Relaxed structures: AuSn with Pb on 1 of 10 Sn sites

The cell and atoms relaxed within their starting symmetry. The learned potential PET-MAD chose the sites of any additives.

The crystal (Au10PbSn9), relaxed in r2SCAN:
{"group": "C2", "cell": {"a": 17.275, "b": 7.577, "c": 7.11, "beta": 92.7}, "sites": [["Au", "4c", 0.0492, 0.8579, 0.8473], ["Au", "4c", 0.0535, 0.3458, 0.3589], ["Au", "4c", 0.1504, 0.8527, 0.5521], ["Au", "4c", 0.1557, 0.3421, 0.0595], ["Au", "4c", 0.2496, 0.8517, 0.2504], ["Pb", "2a", 0, 0.5125, 0], ["Sn", "2b", 0, 0.6824, 0.5], ["Sn", "4c", 0.1002, 0.0159, 0.2016], ["Sn", "4c", 0.1005, 0.1866, 0.7066], ["Sn", "4c", 0.196, 0.6802, 0.9027], ["Sn", "4c", 0.2003, 0.5197, 0.4022]]}
